Relaxed structures from a DFT study of gaseous PH2(OSiMe3); name: (trimethylsiloxy)phosphine

They can include metastable forms and fragments. An ion may have rearranged or come apart. Learned potentials proposed many of the starting structures.

The neutral form of PH2(OSiMe3) (3 C, 11 H, 1 O, 1 P and 1 Si atoms, singlet), relaxed in ωB97X-D3(BJ):
17
pbc="F F F"
P 2.393 1.061 1.126
H 2.803 0.93 -0.237
H 1.691 2.273 0.841
C -1.113 -1.636 0.871
Si -0.132 -0.23 0.149
C -1.147 1.334 0.084
C 0.507 -0.657 -1.551
O 1.16 -0.007 1.183
H -0.501 -2.55 0.935
H -1.995 -1.859 0.249
H -1.463 -1.39 1.885
H -2.043 1.179 -0.54
H -1.483 1.631 1.09
H -0.58 2.172 -0.349
H 1.08 0.173 -1.992
H -0.335 -0.879 -2.228
H 1.158 -1.545 -1.519

The cation of PH2(OSiMe3) (3 C, 11 H, 1 O, 1 P and 1 Si atoms, charge +1, doublet), relaxed in ωB97X-D3(BJ):
17
pbc="F F F"
P 2.364 1.186 0.607
H 1.741 2.234 1.32
H 3.506 0.764 1.315
C -0.864 -1.522 1.054
Si -0.258 -0.262 -0.143
C -1.026 1.414 0.032
C -0.071 -0.837 -1.883
O 1.438 -0.006 0.392
H -0.271 -2.447 0.998
H -1.908 -1.779 0.809
H -0.846 -1.151 2.09
H -2.081 1.352 -0.285
H -1.028 1.773 1.073
H -0.549 2.169 -0.614
H 0.401 -0.075 -2.522
H -1.068 -1.05 -2.303
H 0.521 -1.763 -1.939

The anion of PH2(OSiMe3) (3 C, 11 H, 1 O, 1 P and 1 Si atoms, charge -1, doublet), relaxed in ωB97X-D3(BJ):
17
pbc="F F F"
P 0.71 2.588 -1.51
H -0.18 3.495 -0.88
H 1.864 3.112 -0.873
C 1.213 -1.105 -0.737
Si 0.027 -0.057 0.315
C -1.656 -0.186 -0.561
C -0.188 -1.036 1.933
O 0.519 1.431 0.585
H 1.339 -0.65 -1.733
H 2.207 -1.153 -0.261
H 0.844 -2.139 -0.87
H -2.431 0.344 0.019
H -1.603 0.283 -1.558
H -1.976 -1.236 -0.687
H -0.927 -0.54 2.586
H 0.767 -1.081 2.484
H -0.53 -2.07 1.748

The neutral form of PH(OSiMe3) (3 C, 10 H, 1 O, 1 P and 1 Si atoms, doublet), relaxed in ωB97X-D3(BJ):
16
pbc="F F F"
P 0.52 -2.889 -0.705
H 1.473 -2.043 -1.369
C -0.34 0.574 -1.606
Si -0.174 -0.088 0.127
C -1.549 0.522 1.22
C 1.498 0.323 0.84
O -0.336 -1.758 0.083
H 0.449 0.183 -2.268
H -1.316 0.303 -2.039
H -0.262 1.674 -1.604
H -1.517 1.62 1.309
H -2.531 0.241 0.809
H -1.466 0.094 2.232
H 1.61 -0.098 1.851
H 1.628 1.415 0.909
H 2.312 -0.074 0.212

The cation of PH(OSiMe3) (3 C, 10 H, 1 O, 1 P and 1 Si atoms, charge +1, singlet), relaxed in ωB97X-D3(BJ):
16
pbc="F F F"
P 0.353 -2.669 -0.966
H 0.581 -3.814 -0.132
C -0.193 0.571 -1.717
Si -0.024 0.19 0.083
C -1.572 0.344 1.066
C 1.51 0.823 0.879
O 0.259 -1.612 0.118
H 0.719 0.333 -2.289
H -1.052 0.06 -2.181
H -0.367 1.655 -1.829
H -1.837 1.411 1.149
H -2.419 -0.171 0.588
H -1.444 -0.049 2.086
H 1.627 0.429 1.9
H 1.449 1.922 0.949
H 2.411 0.578 0.296

The anion of PH(OSiMe3) (3 C, 10 H, 1 O, 1 P and 1 Si atoms, charge -1, singlet), relaxed in ωB97X-D3(BJ):
16
pbc="F F F"
P 0.233 -2.577 1.484
H 0.36 -3.337 0.27
C 0.834 -0.447 -1.391
Si -0.202 -0.046 0.125
C -1.642 1.033 -0.45
C 0.836 0.992 1.299
O -0.858 -1.357 0.823
H 0.244 -1.03 -2.118
H 1.702 -1.056 -1.094
H 1.19 0.473 -1.887
H -1.287 1.96 -0.933
H -2.271 0.486 -1.172
H -2.279 1.312 0.406
H 1.23 1.893 0.796
H 1.677 0.39 1.675
H 0.233 1.313 2.165
